Relaxed structures: R-3m RbHoO2(0001) on Pnma GeSe(100)

10 cells of RbHoO2(0001) on 6 of GeSe(100), with [1-540] along [001]; the film is strained by +3.4% and −2.4% in the plane and −0.2% along its normal. The learned potential PET-MAD placed the film on the substrate, for up to three pairs of terminations. DFT then relaxed up to 6 Å on each side of the interface, with the rest of the substrate held and the rest of the film rigid, and the same atoms of each slab alone.

The interface (60 Ge, 30 Ho, 60 O, 30 Rb and 60 Se atoms), relaxed in r2SCAN+rVV10:
240
Lattice="0 9.1422 0 -11.3563 -4.5711 0 0 0 60.48" pbc="T T F"
Ge -8.523 -1.752 6.775
Ge -4.737 -1.752 6.775
Ge -8.523 2.819 6.775
Ge -4.737 2.819 6.775
Ge -0.952 2.819 6.775
Ge -0.952 7.391 6.775
Se -10.413 -0.035 6.987
Se -6.628 -0.035 6.987
Se -2.842 -0.035 6.987
Se -10.413 4.536 6.987
Se -6.628 4.536 6.987
Se -2.842 4.536 6.987
Se -8.519 -2.309 9.248
Se -8.519 2.262 9.248
Se -4.734 2.262 9.248
Se -0.948 2.262 9.248
Se -4.734 6.833 9.248
Se -0.948 6.833 9.248
Ge -10.412 -4.019 9.464
Ge -10.412 0.552 9.464
Ge -6.627 0.552 9.464
Ge -2.841 0.552 9.464
Ge -6.627 5.123 9.464
Ge -2.841 5.123 9.464
Ge -8.517 -0.531 12.291
Ge -4.732 -0.531 12.291
Ge -8.517 4.04 12.291
Ge -4.732 4.04 12.291
Ge -0.946 4.04 12.291
Ge -0.946 8.611 12.291
Se -10.41 -2.234 12.559
Se -6.625 -2.234 12.559
Se -10.41 2.337 12.559
Se -6.625 2.337 12.559
Se -2.839 2.337 12.559
Se -2.839 6.908 12.559
Se -8.517 0.052 14.788
Se -4.732 0.052 14.788
Se -0.946 0.052 14.788
Se -8.517 4.623 14.788
Se -4.732 4.623 14.788
Se -0.946 4.623 14.788
Ge -10.41 -2.817 15.055
Ge -10.41 1.754 15.055
Ge -6.625 1.754 15.055
Ge -2.839 1.754 15.055
Ge -6.625 6.325 15.055
Ge -2.839 6.325 15.055
Ge -8.517 -1.754 17.743
Ge -4.732 -1.754 17.743
Ge -8.517 2.817 17.743
Ge -4.732 2.817 17.743
Ge -0.946 2.817 17.743
Ge -0.946 7.388 17.743
Se -10.41 -0.052 18.011
Se -6.625 -0.052 18.011
Se -2.839 -0.052 18.011
Se -10.41 4.52 18.011
Se -6.625 4.52 18.011
Se -2.839 4.519 18.011
Se -8.517 -2.337 20.24
Se -8.517 2.234 20.24
Se -4.732 2.234 20.24
Se -0.946 2.234 20.24
Se -4.732 6.805 20.24
Se -0.946 6.805 20.24
Ge -10.41 -4.04 20.508
Ge -10.41 0.531 20.508
Ge -6.625 0.531 20.508
Ge -2.839 0.531 20.508
Ge -6.625 5.103 20.508
Ge -2.839 5.103 20.508
Ge -8.517 -0.531 23.195
Ge -4.732 -0.531 23.195
Ge -8.517 4.04 23.195
Ge -4.732 4.04 23.195
Ge -0.946 4.04 23.195
Ge -0.946 8.611 23.195
Se -10.41 -2.234 23.463
Se -6.625 -2.234 23.463
Se -10.41 2.337 23.463
Se -6.625 2.337 23.463
Se -2.839 2.337 23.463
Se -2.839 6.908 23.463
Se -8.517 0.052 25.692
Se -4.732 0.052 25.692
Se -0.946 0.052 25.692
Se -8.517 4.623 25.692
Se -4.732 4.623 25.692
Se -0.946 4.623 25.692
Ge -10.41 -2.817 25.96
Ge -10.41 1.754 25.96
Ge -6.625 1.754 25.96
Ge -2.839 1.754 25.96
Ge -6.625 6.325 25.96
Ge -2.839 6.325 25.96
Ge -8.51 -1.793 28.725
Ge -4.699 -1.781 28.715
Ge -8.493 2.781 28.738
Ge -4.714 2.784 28.71
Ge -0.931 7.342 28.75
Ge -0.915 2.778 28.756
Se -6.611 -0.078 28.933
Se -10.391 -0.07 28.998
Se -2.81 -0.07 28.988
Se -10.395 4.489 28.97
Se -6.605 4.5 28.967
Se -2.815 4.492 28.959
Se -8.494 -2.397 31.248
Se -4.721 2.178 31.227
Se -4.71 6.757 31.235
Se -8.486 2.173 31.261
Se -0.919 2.178 31.281
Se -0.933 6.746 31.276
Ge -10.386 -4.127 31.426
Ge -6.607 0.434 31.387
Ge -2.821 0.487 31.45
Ge -6.587 5.05 31.427
Ge -2.837 5.024 31.415
Ge -10.377 0.476 31.462
Rb -10.129 -2.349 34.732
Rb -7.952 3.954 34.733
Rb -1.077 4.897 34.745
Rb -3.346 7.644 34.724
Rb -5.576 1.3 34.759
O -5.265 -0.745 36.59
O -7.538 1.992 36.593
O -0.723 2.91 36.594
O -9.814 4.739 36.589
O -2.995 5.647 36.589
O -8.776 -1.278 36.716
O -1.965 -0.369 36.709
O -11.046 1.458 36.709
O -4.229 2.377 36.722
O -6.509 5.112 36.701
Ho -7.201 -0.024 37.672
Ho -0.389 0.89 37.666
Ho -9.479 2.716 37.681
Ho -2.66 3.632 37.681
Ho -4.935 6.373 37.667
Ho -8.324 -3.215 37.795
Ho -10.595 -0.47 37.806
Ho -3.779 0.44 37.804
Ho -6.056 3.19 37.802
Ho -1.512 6.844 37.797
O -10.243 -2.472 38.916
O -6.776 -1.97 38.855
O -9.049 0.778 38.863
O -5.701 1.186 38.918
O -2.233 1.689 38.862
O -11.32 3.516 38.858
O -7.972 3.93 38.916
O -4.509 4.435 38.86
O -1.157 4.845 38.919
O -3.43 7.583 38.914
Rb -8.671 -1.213 40.966
Rb -5.264 -0.756 40.966
Rb -1.857 -0.299 40.966
Rb -10.943 1.53 40.966
Rb -7.536 1.987 40.966
Rb -4.129 2.444 40.966
Rb -0.722 2.901 40.966
Rb -9.807 4.73 40.966
Rb -6.4 5.187 40.966
Rb -2.993 5.644 40.966
O -8.303 -3.201 43.063
O -10.574 -0.458 43.063
O -7.168 -0.001 43.063
O -3.761 0.456 43.063
O -0.354 0.913 43.063
O -9.439 2.742 43.063
O -6.032 3.199 43.063
O -2.625 3.656 43.063
O -4.896 6.399 43.063
O -1.489 6.856 43.063
Ho -10.185 -2.432 44.196
Ho -6.778 -1.975 44.196
Ho -9.05 0.768 44.196
Ho -5.643 1.225 44.196
Ho -2.236 1.682 44.196
Ho -11.321 3.51 44.196
Ho -7.914 3.968 44.196
Ho -4.507 4.425 44.196
Ho -1.1 4.882 44.196
Ho -3.371 7.624 44.196
O -8.66 -1.207 45.328
O -5.253 -0.749 45.328
O -1.846 -0.292 45.328
O -10.931 1.536 45.328
O -7.524 1.993 45.328
O -4.118 2.45 45.328
O -0.711 2.907 45.328
O -9.796 4.736 45.328
O -6.389 5.193 45.328
O -2.982 5.65 45.328
Rb -8.293 -3.194 47.425
Rb -10.564 -0.451 47.425
Rb -7.157 0.006 47.425
Rb -3.75 0.463 47.425
Rb -0.343 0.92 47.425
Rb -9.428 2.749 47.425
Rb -6.022 3.206 47.425
Rb -2.615 3.663 47.425
Rb -4.886 6.406 47.425
Rb -1.479 6.863 47.425
O -10.124 -2.391 49.471
O -6.771 -1.977 49.525
O -9.042 0.766 49.525
O -5.582 1.266 49.471
O -2.229 1.68 49.525
O -11.314 3.508 49.525
O -7.853 4.009 49.471
O -4.5 4.423 49.525
O -1.04 4.923 49.471
O -3.311 7.666 49.471
Ho -5.227 -0.733 50.604
Ho -7.498 2.01 50.604
Ho -0.684 2.924 50.604
Ho -9.769 4.752 50.604
Ho -2.955 5.667 50.604
Ho -8.618 -1.179 50.732
Ho -1.804 -0.265 50.732
Ho -10.889 1.564 50.732
Ho -4.076 2.478 50.732
Ho -6.347 5.221 50.732
O -7.053 0.075 51.727
O -0.24 0.989 51.727
O -9.325 2.818 51.727
O -2.511 3.732 51.727
O -4.782 6.474 51.727
O -8.283 -3.197 51.841
O -10.554 -0.454 51.841
O -3.74 0.46 51.841
O -6.011 3.203 51.841
O -1.469 6.86 51.841
Rb -10.205 -2.467 53.68
Rb -5.662 1.19 53.68
Rb -7.933 3.932 53.68
Rb -1.12 4.847 53.68
Rb -3.391 7.589 53.68

The strained slab of R-3m RbHoO2(0001) alone (30 Ho, 60 O and 30 Rb atoms), relaxed in r2SCAN+rVV10:
120
Lattice="0 9.1422 0 -11.3563 -4.5711 0 0 0 32" pbc="T T F"
Rb -10.15 -2.396 6.607
Rb -5.611 1.259 6.607
Rb -7.881 4.003 6.607
Rb -1.067 4.917 6.607
Rb -3.335 7.663 6.607
O -5.255 -0.745 8.366
O -7.527 1.997 8.367
O -0.713 2.912 8.366
O -9.798 4.74 8.367
O -2.984 5.655 8.366
O -8.767 -1.281 8.494
O -1.953 -0.366 8.494
O -11.039 1.462 8.494
O -4.225 2.376 8.493
O -6.496 5.119 8.494
Ho -7.203 -0.027 9.484
Ho -0.389 0.887 9.483
Ho -9.474 2.716 9.483
Ho -2.661 3.63 9.483
Ho -4.932 6.373 9.482
Ho -8.318 -3.212 9.611
Ho -10.59 -0.469 9.611
Ho -3.776 0.445 9.611
Ho -6.047 3.188 9.611
Ho -1.504 6.844 9.611
O -6.767 -1.965 10.65
O -9.039 0.777 10.65
O -2.225 1.692 10.65
O -11.31 3.52 10.65
O -4.496 4.434 10.649
O -10.236 -2.471 10.709
O -5.693 1.186 10.709
O -7.965 3.929 10.709
O -1.151 4.843 10.709
O -3.422 7.586 10.709
Rb -8.659 -1.208 12.773
Rb -5.252 -0.751 12.773
Rb -1.845 -0.294 12.773
Rb -10.93 1.534 12.773
Rb -7.523 1.991 12.773
Rb -4.116 2.448 12.773
Rb -0.71 2.905 12.773
Rb -9.795 4.734 12.773
Rb -6.388 5.191 12.773
Rb -2.981 5.648 12.773
O -8.291 -3.196 14.87
O -10.562 -0.454 14.87
O -7.155 0.003 14.87
O -3.748 0.461 14.87
O -0.341 0.918 14.87
O -9.426 2.746 14.87
O -6.02 3.203 14.87
O -2.613 3.66 14.87
O -4.884 6.403 14.87
O -1.477 6.86 14.87
Ho -10.173 -2.428 16.002
Ho -6.766 -1.971 16.002
Ho -9.037 0.772 16.002
Ho -5.63 1.229 16.002
Ho -2.223 1.686 16.002
Ho -11.308 3.515 16.002
Ho -7.902 3.972 16.002
Ho -4.495 4.429 16.002
Ho -1.088 4.886 16.002
Ho -3.359 7.629 16.002
O -8.648 -1.202 17.134
O -5.241 -0.745 17.134
O -1.834 -0.288 17.134
O -10.919 1.54 17.134
O -7.512 1.998 17.134
O -4.105 2.455 17.134
O -0.698 2.912 17.134
O -9.783 4.74 17.134
O -6.377 5.197 17.134
O -2.97 5.654 17.134
Rb -8.28 -3.189 19.231
Rb -10.552 -0.447 19.231
Rb -7.145 0.01 19.231
Rb -3.738 0.468 19.231
Rb -0.331 0.925 19.231
Rb -9.416 2.753 19.231
Rb -6.009 3.21 19.231
Rb -2.602 3.667 19.231
Rb -4.873 6.41 19.231
Rb -1.467 6.867 19.231
O -10.112 -2.386 21.277
O -6.759 -1.973 21.331
O -9.03 0.77 21.331
O -5.57 1.27 21.277
O -2.216 1.684 21.331
O -11.301 3.513 21.331
O -7.841 4.013 21.277
O -4.487 4.427 21.331
O -1.027 4.927 21.277
O -3.298 7.67 21.277
Ho -5.214 -0.729 22.411
Ho -7.486 2.014 22.411
Ho -0.672 2.928 22.411
Ho -9.757 4.757 22.411
Ho -2.943 5.671 22.411
Ho -8.606 -1.175 22.538
Ho -1.792 -0.26 22.538
Ho -10.877 1.568 22.538
Ho -4.063 2.482 22.538
Ho -6.334 5.225 22.538
O -7.041 0.079 23.533
O -0.227 0.993 23.533
O -9.312 2.822 23.533
O -2.499 3.736 23.533
O -4.77 6.479 23.533
O -8.27 -3.192 23.647
O -10.541 -0.45 23.647
O -3.728 0.465 23.647
O -5.999 3.207 23.647
O -1.456 6.864 23.647
Rb -10.192 -2.463 25.486
Rb -5.65 1.194 25.486
Rb -7.921 3.937 25.486
Rb -1.107 4.851 25.486
Rb -3.379 7.594 25.486
